Relaxed structures from a DFT study of MoF6 adsorbed on Mo(110) precovered with 10.7 NH per nm²

They can include metastable forms and reference structures, such as a clean host or a free molecule. Learned potentials proposed many of the starting structures, and made any amorphous part.

A slab (H12Mo64N12), relaxed in rev-vdW-DF2 with the first 32 atoms held:
88
Lattice="10.9074 0 0 -3.6358 10.2836 0 0 0 22.5" pbc="T T F"
Mo 0 0 6
Mo 2.727 0 6
Mo 5.454 0 6
Mo 8.181 0 6
Mo -0.909 2.571 6
Mo 1.818 2.571 6
Mo 4.545 2.571 6
Mo 7.272 2.571 6
Mo -1.818 5.142 6
Mo 0.909 5.142 6
Mo 3.636 5.142 6
Mo 6.363 5.142 6
Mo -2.727 7.713 6
Mo 0 7.713 6
Mo 2.727 7.713 6
Mo 5.454 7.713 6
Mo 0.909 1.285 8.226
Mo 3.636 1.285 8.226
Mo 6.363 1.285 8.226
Mo 9.089 1.285 8.226
Mo 0 3.856 8.226
Mo 2.727 3.856 8.226
Mo 5.454 3.856 8.226
Mo 8.181 3.856 8.226
Mo -0.909 6.427 8.226
Mo 1.818 6.427 8.226
Mo 4.545 6.427 8.226
Mo 7.272 6.427 8.226
Mo -1.818 8.998 8.226
Mo 0.909 8.998 8.226
Mo 3.636 8.998 8.226
Mo 6.363 8.998 8.226
Mo 1.827 2.528 10.439
Mo 0.918 5.099 10.439
Mo 0.009 7.67 10.439
Mo -0.9 10.241 10.439
Mo 0.001 0.017 10.487
Mo 5.416 0.016 10.46
Mo 8.153 0.075 10.455
Mo -0.908 2.588 10.487
Mo 4.507 2.587 10.46
Mo 7.244 2.646 10.455
Mo -1.817 5.159 10.487
Mo 3.598 5.157 10.46
Mo 6.335 5.217 10.455
Mo -2.726 7.729 10.487
Mo 2.688 7.729 10.46
Mo 5.426 7.787 10.455
Mo 3.667 0.923 12.699
Mo 0.922 1.078 12.727
Mo 6.226 1.712 12.687
Mo 2.758 3.494 12.699
Mo 0.013 3.649 12.727
Mo 5.317 4.283 12.687
Mo 1.849 6.065 12.699
Mo -0.896 6.22 12.727
Mo 4.408 6.854 12.687
Mo 0.94 8.636 12.699
Mo -1.805 8.79 12.727
Mo 3.499 9.424 12.687
Mo 8.992 1.375 12.766
Mo 8.083 3.946 12.765
Mo 7.174 6.516 12.767
Mo 6.265 9.088 12.765
N 5.411 0.024 13.724
N 4.502 2.595 13.724
N 3.593 5.166 13.724
N 2.684 7.736 13.724
N -0.349 2.065 13.988
N 7.674 2.329 14.023
N -1.257 4.636 13.988
N 6.766 4.898 14.023
N -2.166 7.206 13.988
N 5.854 7.471 14.022
N -3.075 9.777 13.988
N 4.946 10.041 14.022
H 5.439 0.007 14.755
H 4.531 2.578 14.754
H 3.622 5.149 14.754
H 2.712 7.72 14.755
H -0.432 2.08 15.01
H -1.341 4.65 15.01
H -2.251 7.221 15.01
H 5.847 7.496 15.05
H -3.159 9.793 15.01
H 7.669 2.354 15.051
H 6.76 4.925 15.051
H 4.939 10.067 15.05

A slab (H12Mo64N12), relaxed in rev-vdW-DF2 with the first 32 atoms held:
88
Lattice="10.9074 0 0 -3.6358 10.2836 0 0 0 22.5" pbc="T T F"
Mo 0 0 6
Mo 2.727 0 6
Mo 5.454 0 6
Mo 8.181 0 6
Mo -0.909 2.571 6
Mo 1.818 2.571 6
Mo 4.545 2.571 6
Mo 7.272 2.571 6
Mo -1.818 5.142 6
Mo 0.909 5.142 6
Mo 3.636 5.142 6
Mo 6.363 5.142 6
Mo -2.727 7.713 6
Mo 0 7.713 6
Mo 2.727 7.713 6
Mo 5.454 7.713 6
Mo 0.909 1.285 8.226
Mo 3.636 1.285 8.226
Mo 6.363 1.285 8.226
Mo 9.089 1.285 8.226
Mo 0 3.856 8.226
Mo 2.727 3.856 8.226
Mo 5.454 3.856 8.226
Mo 8.181 3.856 8.226
Mo -0.909 6.427 8.226
Mo 1.818 6.427 8.226
Mo 4.545 6.427 8.226
Mo 7.272 6.427 8.226
Mo -1.818 8.998 8.226
Mo 0.909 8.998 8.226
Mo 3.636 8.998 8.226
Mo 6.363 8.998 8.226
Mo 1.806 2.532 10.445
Mo -0.908 2.573 10.44
Mo 0.926 5.097 10.427
Mo 6.33 5.219 10.446
Mo 2.719 7.725 10.45
Mo -0.905 10.237 10.444
Mo 0.005 0.013 10.493
Mo 5.417 -0.001 10.466
Mo 8.158 0.064 10.459
Mo 4.505 2.583 10.466
Mo 7.251 2.639 10.452
Mo -1.815 5.151 10.464
Mo 3.607 5.163 10.472
Mo 0.016 7.645 10.46
Mo -2.732 7.736 10.48
Mo 5.433 7.784 10.467
Mo 3.67 0.909 12.705
Mo 0.906 1.14 12.734
Mo 6.217 1.701 12.682
Mo 2.803 3.465 12.671
Mo -0.024 3.715 12.745
Mo 8.058 3.902 12.673
Mo 5.311 4.29 12.697
Mo 1.842 6.066 12.718
Mo -0.874 6.285 12.664
Mo 4.407 6.85 12.709
Mo 0.977 8.662 12.684
Mo -1.798 8.817 12.727
Mo 3.521 9.424 12.701
Mo 9.021 1.388 12.771
Mo 7.229 6.497 12.774
Mo 6.283 9.087 12.773
N 5.426 0.031 13.738
N 4.512 2.588 13.72
N 3.586 5.147 13.737
N 2.683 7.744 13.751
N -0.366 2.156 14.031
N 7.682 2.34 13.995
N 6.816 4.872 13.995
N 0.373 5.298 14.036
N -2.114 7.189 14.002
N 5.895 7.462 14.028
N -3.051 9.816 13.988
N 4.967 10.05 14.028
H 5.447 0.014 14.768
H 4.516 2.579 14.752
H 3.6 5.105 14.768
H 2.693 7.754 14.782
H 7.665 2.418 15.02
H 6.827 4.836 15.022
H -2.155 7.22 15.027
H -3.136 9.825 15.011
H -0.426 2.112 15.055
H 0.33 5.304 15.062
H 5.905 7.5 15.056
H 4.961 10.085 15.056

A slab (H12Mo64N12), relaxed in rev-vdW-DF2 with the first 32 atoms held:
88
Lattice="10.9074 0 0 -3.6358 10.2836 0 0 0 22.5" pbc="T T F"
Mo 0 0 6
Mo 2.727 0 6
Mo 5.454 0 6
Mo 8.181 0 6
Mo -0.909 2.571 6
Mo 1.818 2.571 6
Mo 4.545 2.571 6
Mo 7.272 2.571 6
Mo -1.818 5.142 6
Mo 0.909 5.142 6
Mo 3.636 5.142 6
Mo 6.363 5.142 6
Mo -2.727 7.713 6
Mo 0 7.713 6
Mo 2.727 7.713 6
Mo 5.454 7.713 6
Mo 0.909 1.285 8.226
Mo 3.636 1.285 8.226
Mo 6.363 1.285 8.226
Mo 9.089 1.285 8.226
Mo 0 3.856 8.226
Mo 2.727 3.856 8.226
Mo 5.454 3.856 8.226
Mo 8.181 3.856 8.226
Mo -0.909 6.427 8.226
Mo 1.818 6.427 8.226
Mo 4.545 6.427 8.226
Mo 7.272 6.427 8.226
Mo -1.818 8.998 8.226
Mo 0.909 8.998 8.226
Mo 3.636 8.998 8.226
Mo 6.363 8.998 8.226
Mo 1.813 2.533 10.428
Mo 7.253 2.642 10.43
Mo 0.915 5.108 10.437
Mo 3.588 5.172 10.438
Mo 0.012 7.681 10.444
Mo 1.808 10.281 10.433
Mo -0.003 0.009 10.47
Mo 8.161 0.062 10.457
Mo -0.911 2.578 10.473
Mo 4.492 2.581 10.476
Mo -1.821 5.164 10.487
Mo 6.312 5.201 10.484
Mo -2.726 7.73 10.492
Mo 2.693 7.728 10.46
Mo 5.423 7.776 10.473
Mo -0.899 10.261 10.469
Mo 3.749 1.086 12.637
Mo 6.33 1.683 12.652
Mo 2.602 3.567 12.697
Mo -0.053 3.689 12.704
Mo 5.284 4.156 12.653
Mo 1.838 6.097 12.698
Mo -0.903 6.247 12.725
Mo 4.409 6.833 12.695
Mo 0.95 8.735 12.685
Mo -1.805 8.806 12.718
Mo 3.531 9.426 12.701
Mo 0.939 1.114 12.787
Mo 9.027 1.374 12.768
Mo 8.08 3.95 12.762
Mo 7.162 6.512 12.767
Mo 6.3 9.104 12.79
N 5.407 0.122 13.746
N 3.63 5.1 13.741
N 2.664 7.754 13.732
N 2.475 1.972 14.003
N -0.364 2.119 14.002
N 7.695 2.336 14.025
N -1.289 4.67 13.99
N 6.713 4.864 13.978
N -2.182 7.22 13.981
N 5.857 7.464 14.025
N -3.045 9.78 14.024
N 4.976 10.045 14.038
H 5.446 0.087 14.774
H 3.65 5.114 14.771
H 2.689 7.736 14.763
H 2.43 1.951 15.029
H -0.436 2.178 15.024
H -1.35 4.676 15.014
H 6.667 4.889 15.004
H -2.268 7.254 15.003
H -3.086 9.757 15.049
H 7.686 2.353 15.052
H 5.845 7.5 15.053
H 4.976 10.086 15.065

A slab (H12Mo64N12), relaxed in rev-vdW-DF2 with the first 32 atoms held:
88
Lattice="10.9074 0 0 -3.6358 10.2836 0 0 0 22.5" pbc="T T F"
Mo 0 0 6
Mo 2.727 0 6
Mo 5.454 0 6
Mo 8.181 0 6
Mo -0.909 2.571 6
Mo 1.818 2.571 6
Mo 4.545 2.571 6
Mo 7.272 2.571 6
Mo -1.818 5.142 6
Mo 0.909 5.142 6
Mo 3.636 5.142 6
Mo 6.363 5.142 6
Mo -2.727 7.713 6
Mo 0 7.713 6
Mo 2.727 7.713 6
Mo 5.454 7.713 6
Mo 0.909 1.285 8.226
Mo 3.636 1.285 8.226
Mo 6.363 1.285 8.226
Mo 9.089 1.285 8.226
Mo 0 3.856 8.226
Mo 2.727 3.856 8.226
Mo 5.454 3.856 8.226
Mo 8.181 3.856 8.226
Mo -0.909 6.427 8.226
Mo 1.818 6.427 8.226
Mo 4.545 6.427 8.226
Mo 7.272 6.427 8.226
Mo -1.818 8.998 8.226
Mo 0.909 8.998 8.226
Mo 3.636 8.998 8.226
Mo 6.363 8.998 8.226
Mo -0.001 0.004 10.436
Mo 1.829 2.522 10.438
Mo 7.248 2.638 10.449
Mo -1.819 5.146 10.436
Mo 0.011 7.664 10.438
Mo 5.43 7.78 10.449
Mo 5.445 0.006 10.455
Mo 8.167 0.066 10.463
Mo -0.899 2.576 10.474
Mo 4.517 2.577 10.476
Mo 0.904 5.084 10.469
Mo 3.627 5.148 10.455
Mo 6.35 5.208 10.463
Mo -2.717 7.718 10.474
Mo 2.699 7.718 10.476
Mo -0.913 10.226 10.469
Mo 3.759 0.913 12.666
Mo 8.998 1.31 12.682
Mo 6.252 1.706 12.705
Mo 2.752 3.475 12.728
Mo 0.036 3.77 12.68
Mo 5.312 4.25 12.699
Mo 1.941 6.054 12.666
Mo 7.179 6.452 12.682
Mo 4.434 6.847 12.705
Mo 0.934 8.617 12.728
Mo -1.782 8.912 12.68
Mo 3.495 9.391 12.7
Mo 0.87 1.161 12.754
Mo 8.172 3.916 12.781
Mo -0.948 6.303 12.754
Mo 6.354 9.058 12.78
N 5.431 0.015 13.745
N 3.613 5.156 13.745
N 4.517 2.573 13.752
N 2.699 7.715 13.752
N 7.755 2.288 14.001
N 1.275 2.744 14.049
N -1.215 4.699 14.046
N 6.818 4.881 14
N 5.938 7.43 14.001
N -0.543 7.886 14.049
N -3.033 9.841 14.046
N 5.001 10.022 14
H 5.427 0.035 14.776
H 4.538 2.534 14.783
H 3.609 5.177 14.776
H 2.72 7.676 14.783
H 7.762 2.254 15.027
H 6.818 4.961 15.024
H 5.944 7.396 15.027
H 5 10.103 15.024
H 1.245 2.739 15.075
H -1.246 4.661 15.072
H -0.573 7.881 15.075
H -3.063 9.803 15.072

A slab (F6H12Mo65N12, net moment 1.5 μB), relaxed in rev-vdW-DF2 with the first 32 atoms held:
95
Lattice="10.9074 0 0 -3.6358 10.2836 0 0 0 25" pbc="T T F"
Mo 0 0 6
Mo 2.727 0 6
Mo 5.454 0 6
Mo 8.181 0 6
Mo -0.909 2.571 6
Mo 1.818 2.571 6
Mo 4.545 2.571 6
Mo 7.272 2.571 6
Mo -1.818 5.142 6
Mo 0.909 5.142 6
Mo 3.636 5.142 6
Mo 6.363 5.142 6
Mo -2.727 7.713 6
Mo 0 7.713 6
Mo 2.727 7.713 6
Mo 5.454 7.713 6
Mo 0.909 1.285 8.226
Mo 3.636 1.285 8.226
Mo 6.363 1.285 8.226
Mo 9.089 1.285 8.226
Mo 0 3.856 8.226
Mo 2.727 3.856 8.226
Mo 5.454 3.856 8.226
Mo 8.181 3.856 8.226
Mo -0.909 6.427 8.226
Mo 1.818 6.427 8.226
Mo 4.545 6.427 8.226
Mo 7.272 6.427 8.226
Mo -1.818 8.998 8.226
Mo 0.909 8.998 8.226
Mo 3.636 8.998 8.226
Mo 6.363 8.998 8.226
Mo 8.148 0.077 10.447
Mo 1.833 2.522 10.442
Mo 7.248 2.654 10.448
Mo 0.919 5.099 10.438
Mo 5.422 7.785 10.45
Mo -0.001 0.015 10.473
Mo 5.4 0.026 10.48
Mo -0.903 2.587 10.486
Mo 4.51 2.595 10.45
Mo -1.809 5.158 10.486
Mo 3.596 5.161 10.461
Mo 6.338 5.222 10.45
Mo -2.725 7.726 10.47
Mo 0.024 7.676 10.46
Mo 2.677 7.736 10.475
Mo -0.885 10.243 10.462
Mo 0.896 1.083 12.696
Mo 6.214 1.708 12.666
Mo 2.772 3.472 12.697
Mo 0.014 3.65 12.724
Mo 5.318 4.272 12.681
Mo 1.868 6.033 12.705
Mo -0.905 6.211 12.703
Mo 4.412 6.833 12.685
Mo -1.839 8.783 12.662
Mo 6.251 9.076 12.741
Mo 3.493 9.399 12.667
Mo 3.668 0.893 12.803
Mo 8.985 1.369 12.752
Mo 8.084 3.943 12.761
Mo 7.169 6.506 12.755
Mo 0.95 8.599 12.806
N 5.493 0.026 13.694
N 4.527 2.596 13.725
N 3.596 5.142 13.724
N 2.72 7.706 13.727
N -2.17 7.215 13.945
N -3.089 9.77 13.928
N -0.355 2.058 13.974
N 7.672 2.32 13.997
N -1.257 4.638 13.981
N 6.768 4.895 14.013
N 5.861 7.468 14.009
N 4.944 10.036 13.992
H 5.518 0.042 14.731
H 4.521 2.559 14.757
H 3.608 5.119 14.755
H 2.694 7.704 14.76
F 3.052 0.616 14.963
H -0.422 2.045 14.997
H 7.613 2.31 15.022
H -1.34 4.676 15.003
H 6.748 4.923 15.039
H -2.218 7.336 14.965
H 5.857 7.505 15.036
F 0.316 8.433 14.97
H -3.082 9.732 14.956
H 4.896 10.04 15.018
F -1.991 8.926 16.431
F 5.269 0.059 16.496
Mo -0.188 9.645 16.515
F 2.88 0.71 17.671
F 0.336 8.289 17.687

A slab (F6H12Mo65N12, net moment 1.5 μB), relaxed in rev-vdW-DF2 with the first 32 atoms held:
95
Lattice="10.9074 0 0 -3.6358 10.2836 0 0 0 25" pbc="T T F"
Mo 0 0 6
Mo 2.727 0 6
Mo 5.454 0 6
Mo 8.181 0 6
Mo -0.909 2.571 6
Mo 1.818 2.571 6
Mo 4.545 2.571 6
Mo 7.272 2.571 6
Mo -1.818 5.142 6
Mo 0.909 5.142 6
Mo 3.636 5.142 6
Mo 6.363 5.142 6
Mo -2.727 7.713 6
Mo 0 7.713 6
Mo 2.727 7.713 6
Mo 5.454 7.713 6
Mo 0.909 1.285 8.226
Mo 3.636 1.285 8.226
Mo 6.363 1.285 8.226
Mo 9.089 1.285 8.226
Mo 0 3.856 8.226
Mo 2.727 3.856 8.226
Mo 5.454 3.856 8.226
Mo 8.181 3.856 8.226
Mo -0.909 6.427 8.226
Mo 1.818 6.427 8.226
Mo 4.545 6.427 8.226
Mo 7.272 6.427 8.226
Mo -1.818 8.998 8.226
Mo 0.909 8.998 8.226
Mo 3.636 8.998 8.226
Mo 6.363 8.998 8.226
Mo 8.148 0.077 10.447
Mo 1.833 2.522 10.442
Mo 7.248 2.653 10.448
Mo 0.919 5.099 10.438
Mo 5.422 7.785 10.45
Mo -0.001 0.015 10.472
Mo 5.4 0.027 10.48
Mo -0.903 2.587 10.486
Mo 4.51 2.595 10.45
Mo -1.809 5.158 10.486
Mo 3.596 5.162 10.461
Mo 6.338 5.222 10.45
Mo -2.726 7.726 10.47
Mo 0.024 7.676 10.46
Mo 2.677 7.736 10.475
Mo -0.885 10.243 10.462
Mo 0.896 1.083 12.696
Mo 6.214 1.708 12.666
Mo 2.772 3.471 12.697
Mo 0.014 3.65 12.724
Mo 5.317 4.272 12.681
Mo 1.868 6.033 12.705
Mo -0.906 6.211 12.702
Mo 4.411 6.832 12.685
Mo -1.839 8.783 12.662
Mo 6.251 9.076 12.741
Mo 3.493 9.399 12.667
Mo 3.668 0.893 12.804
Mo 8.985 1.369 12.752
Mo 8.084 3.943 12.761
Mo 7.169 6.506 12.754
Mo 0.95 8.598 12.805
N 5.493 0.025 13.694
N 4.527 2.596 13.726
N 3.596 5.142 13.725
N 2.72 7.706 13.727
N -2.17 7.215 13.945
N -3.088 9.77 13.927
N -0.355 2.058 13.974
N 7.672 2.32 13.997
N -1.257 4.638 13.981
N 6.768 4.895 14.013
N 5.862 7.468 14.009
N 4.944 10.036 13.992
H 5.519 0.04 14.73
H 4.521 2.559 14.758
H 3.609 5.119 14.755
H 2.693 7.704 14.759
F 3.052 0.617 14.965
H -0.422 2.045 14.997
H 7.613 2.31 15.022
H -1.34 4.674 15.003
H 6.748 4.923 15.039
H -2.217 7.335 14.965
H 5.857 7.505 15.035
F 0.315 8.43 14.97
H -3.081 9.732 14.956
H 4.896 10.041 15.018
F -1.991 8.931 16.428
F 5.272 0.053 16.495
Mo -0.186 9.643 16.514
F 2.89 0.707 17.678
F 0.327 8.284 17.687

A slab (F6H12Mo65N12, net moment 1.6 μB), relaxed in rev-vdW-DF2 with the first 32 atoms held:
95
Lattice="10.9074 0 0 -3.6358 10.2836 0 0 0 25" pbc="T T F"
Mo 0 0 6
Mo 2.727 0 6
Mo 5.454 0 6
Mo 8.181 0 6
Mo -0.909 2.571 6
Mo 1.818 2.571 6
Mo 4.545 2.571 6
Mo 7.272 2.571 6
Mo -1.818 5.142 6
Mo 0.909 5.142 6
Mo 3.636 5.142 6
Mo 6.363 5.142 6
Mo -2.727 7.713 6
Mo 0 7.713 6
Mo 2.727 7.713 6
Mo 5.454 7.713 6
Mo 0.909 1.285 8.226
Mo 3.636 1.285 8.226
Mo 6.363 1.285 8.226
Mo 9.089 1.285 8.226
Mo 0 3.856 8.226
Mo 2.727 3.856 8.226
Mo 5.454 3.856 8.226
Mo 8.181 3.856 8.226
Mo -0.909 6.427 8.226
Mo 1.818 6.427 8.226
Mo 4.545 6.427 8.226
Mo 7.272 6.427 8.226
Mo -1.818 8.998 8.226
Mo 0.909 8.998 8.226
Mo 3.636 8.998 8.226
Mo 6.363 8.998 8.226
Mo 8.153 0.069 10.448
Mo 1.811 2.526 10.449
Mo -0.903 2.574 10.438
Mo 7.257 2.647 10.445
Mo 0.929 5.096 10.429
Mo 6.333 5.225 10.441
Mo 0.003 0.011 10.478
Mo 5.406 0.014 10.479
Mo 4.509 2.588 10.457
Mo -1.807 5.148 10.46
Mo 3.606 5.163 10.468
Mo -2.731 7.732 10.467
Mo 0.033 7.653 10.485
Mo 2.703 7.733 10.468
Mo 5.428 7.783 10.459
Mo -0.889 10.24 10.471
Mo -0.877 6.267 12.649
Mo 0.881 1.142 12.703
Mo 6.206 1.692 12.657
Mo 2.816 3.448 12.674
Mo -0.017 3.711 12.749
Mo 8.065 3.899 12.67
Mo 5.314 4.273 12.688
Mo 1.855 6.043 12.723
Mo 4.42 6.821 12.699
Mo -1.835 8.806 12.662
Mo 6.268 9.073 12.749
Mo 3.517 9.396 12.675
Mo 3.68 0.873 12.81
Mo 9.013 1.375 12.751
Mo 7.224 6.481 12.761
Mo 0.986 8.613 12.802
N 5.514 0.029 13.707
N 4.535 2.587 13.723
N 3.594 5.123 13.737
N 2.74 7.714 13.752
N -3.067 9.805 13.927
N -0.379 2.144 14.015
N 7.682 2.329 13.963
N 6.821 4.863 13.985
N 0.38 5.294 14.03
N -2.124 7.194 13.953
N 5.901 7.456 14.014
N 4.964 10.041 13.997
H 5.542 0.046 14.744
H 4.513 2.554 14.754
H 3.605 5.074 14.767
H 2.709 7.738 14.782
F 0.331 8.41 14.949
F 3.079 0.601 14.978
H -0.429 2.076 15.038
H 7.612 2.368 14.987
H 6.818 4.832 15.011
H -2.145 7.341 14.971
H 5.915 7.507 15.04
H -3.06 9.759 14.956
H 4.915 10.057 15.022
H 0.339 5.339 15.055
F -1.965 8.909 16.421
F 5.303 0.016 16.502
Mo -0.157 9.611 16.512
F 2.921 0.65 17.704
F 0.365 8.225 17.652

A slab (F6H12Mo65N12, net moment 1.2 μB), relaxed in rev-vdW-DF2 with the first 32 atoms held:
95
Lattice="10.9074 0 0 -3.6358 10.2836 0 0 0 25" pbc="T T F"
Mo 0 0 6
Mo 2.727 0 6
Mo 5.454 0 6
Mo 8.181 0 6
Mo -0.909 2.571 6
Mo 1.818 2.571 6
Mo 4.545 2.571 6
Mo 7.272 2.571 6
Mo -1.818 5.142 6
Mo 0.909 5.142 6
Mo 3.636 5.142 6
Mo 6.363 5.142 6
Mo -2.727 7.713 6
Mo 0 7.713 6
Mo 2.727 7.713 6
Mo 5.454 7.713 6
Mo 0.909 1.285 8.226
Mo 3.636 1.285 8.226
Mo 6.363 1.285 8.226
Mo 9.089 1.285 8.226
Mo 0 3.856 8.226
Mo 2.727 3.856 8.226
Mo 5.454 3.856 8.226
Mo 8.181 3.856 8.226
Mo -0.909 6.427 8.226
Mo 1.818 6.427 8.226
Mo 4.545 6.427 8.226
Mo 7.272 6.427 8.226
Mo -1.818 8.998 8.226
Mo 0.909 8.998 8.226
Mo 3.636 8.998 8.226
Mo 6.363 8.998 8.226
Mo 1.837 2.531 10.45
Mo 0.922 5.096 10.438
Mo 0.008 7.668 10.438
Mo -0.899 10.243 10.437
Mo 0.003 0.015 10.482
Mo 5.411 0.018 10.466
Mo 8.149 0.075 10.456
Mo -0.91 2.587 10.476
Mo 4.5 2.596 10.473
Mo 7.241 2.647 10.456
Mo -1.815 5.157 10.487
Mo 3.603 5.158 10.455
Mo 6.336 5.22 10.46
Mo -2.721 7.729 10.49
Mo 2.688 7.73 10.461
Mo 5.43 7.793 10.454
Mo 3.681 0.911 12.699
Mo 0.906 1.071 12.685
Mo 6.223 1.707 12.69
Mo -0.01 3.655 12.696
Mo 5.305 4.281 12.693
Mo 1.861 6.077 12.681
Mo -0.897 6.226 12.72
Mo 4.412 6.857 12.682
Mo 0.942 8.632 12.702
Mo -1.802 8.795 12.724
Mo 3.497 9.423 12.695
Mo 8.983 1.37 12.754
Mo 2.754 3.488 12.763
Mo 8.081 3.949 12.766
Mo 7.178 6.518 12.767
Mo 6.266 9.089 12.768
N 5.407 0.02 13.728
N 4.517 2.582 13.716
N 3.611 5.189 13.708
N 2.683 7.732 13.723
N -0.363 2.06 13.94
N 7.676 2.331 14.014
N -1.253 4.635 13.978
N 6.765 4.901 14.013
N -2.163 7.212 13.985
N 5.86 7.472 14.017
N -3.069 9.794 13.977
N 4.949 10.044 14.02
H 3.566 5.181 14.742
H 5.406 0.02 14.759
H 4.473 2.553 14.75
F 1.99 3.299 14.799
H 2.697 7.68 14.753
H -0.378 2.086 14.968
H 7.657 2.35 15.04
H -1.243 4.615 15.006
H 6.726 4.909 15.04
H -2.239 7.227 15.008
H 5.825 7.485 15.043
H -3.122 9.879 15
H 4.943 10.082 15.047
F 3.728 2.443 16.628
F 1.158 1.579 16.671
F 0.291 4.096 16.704
F 2.86 4.991 16.652
Mo 2.009 3.279 16.812
F 2.08 3.281 18.67

A slab (F6H12Mo65N12, net moment 0.9 μB), relaxed in rev-vdW-DF2 with the first 32 atoms held:
95
Lattice="10.9074 0 0 -3.6358 10.2836 0 0 0 25" pbc="T T F"
Mo 0 0 6
Mo 2.727 0 6
Mo 5.454 0 6
Mo 8.181 0 6
Mo -0.909 2.571 6
Mo 1.818 2.571 6
Mo 4.545 2.571 6
Mo 7.272 2.571 6
Mo -1.818 5.142 6
Mo 0.909 5.142 6
Mo 3.636 5.142 6
Mo 6.363 5.142 6
Mo -2.727 7.713 6
Mo 0 7.713 6
Mo 2.727 7.713 6
Mo 5.454 7.713 6
Mo 0.909 1.285 8.226
Mo 3.636 1.285 8.226
Mo 6.363 1.285 8.226
Mo 9.089 1.285 8.226
Mo 0 3.856 8.226
Mo 2.727 3.856 8.226
Mo 5.454 3.856 8.226
Mo 8.181 3.856 8.226
Mo -0.909 6.427 8.226
Mo 1.818 6.427 8.226
Mo 4.545 6.427 8.226
Mo 7.272 6.427 8.226
Mo -1.818 8.998 8.226
Mo 0.909 8.998 8.226
Mo 3.636 8.998 8.226
Mo 6.363 8.998 8.226
Mo 1.828 2.529 10.445
Mo 0.918 5.099 10.443
Mo 0.008 7.669 10.441
Mo 5.426 7.786 10.449
Mo -0.899 10.241 10.442
Mo 0.004 0.018 10.482
Mo 5.413 0.021 10.458
Mo 8.152 0.078 10.453
Mo -0.907 2.588 10.489
Mo 4.505 2.59 10.464
Mo 7.242 2.648 10.46
Mo -1.816 5.156 10.49
Mo 3.595 5.159 10.462
Mo 6.335 5.215 10.458
Mo -2.722 7.727 10.485
Mo 2.686 7.733 10.456
Mo 3.674 0.911 12.71
Mo 0.921 1.077 12.727
Mo 6.228 1.7 12.69
Mo 2.764 3.482 12.712
Mo 0.011 3.647 12.727
Mo 5.318 4.274 12.692
Mo 1.854 6.05 12.703
Mo -0.899 6.218 12.723
Mo 4.41 6.841 12.673
Mo 0.945 8.626 12.701
Mo -1.808 8.79 12.723
Mo 6.272 9.084 12.736
Mo 3.501 9.413 12.672
Mo 8.995 1.373 12.761
Mo 8.084 3.941 12.773
Mo 7.178 6.51 12.758
N 5.415 0.008 13.715
N 4.506 2.585 13.729
N 3.595 5.164 13.717
N 2.681 7.726 13.692
N -0.346 2.062 13.988
N 7.677 2.318 14.021
N -1.252 4.639 13.99
N 6.763 4.901 14.021
N -2.165 7.211 13.984
N 5.859 7.475 13.985
N -3.08 9.775 13.978
N 4.957 10.031 13.986
H 3.619 5.223 14.748
H 2.734 7.718 14.723
H 1.854 10.224 14.744
H 4.53 2.568 14.76
H -0.432 2.067 15.01
H 7.651 2.313 15.048
H -1.329 4.659 15.013
H 6.719 4.946 15.046
H -2.26 7.233 15.005
H 5.782 7.553 15.008
H -3.209 9.769 14.997
H 4.916 9.976 15.012
F 3.795 6.757 16.318
F 2.927 9.267 16.316
F 5.508 8.762 16.656
Mo 3.914 8.205 17.595
F 2.308 7.646 18.362
F 4.946 7.126 18.711
F 4.051 9.69 18.714
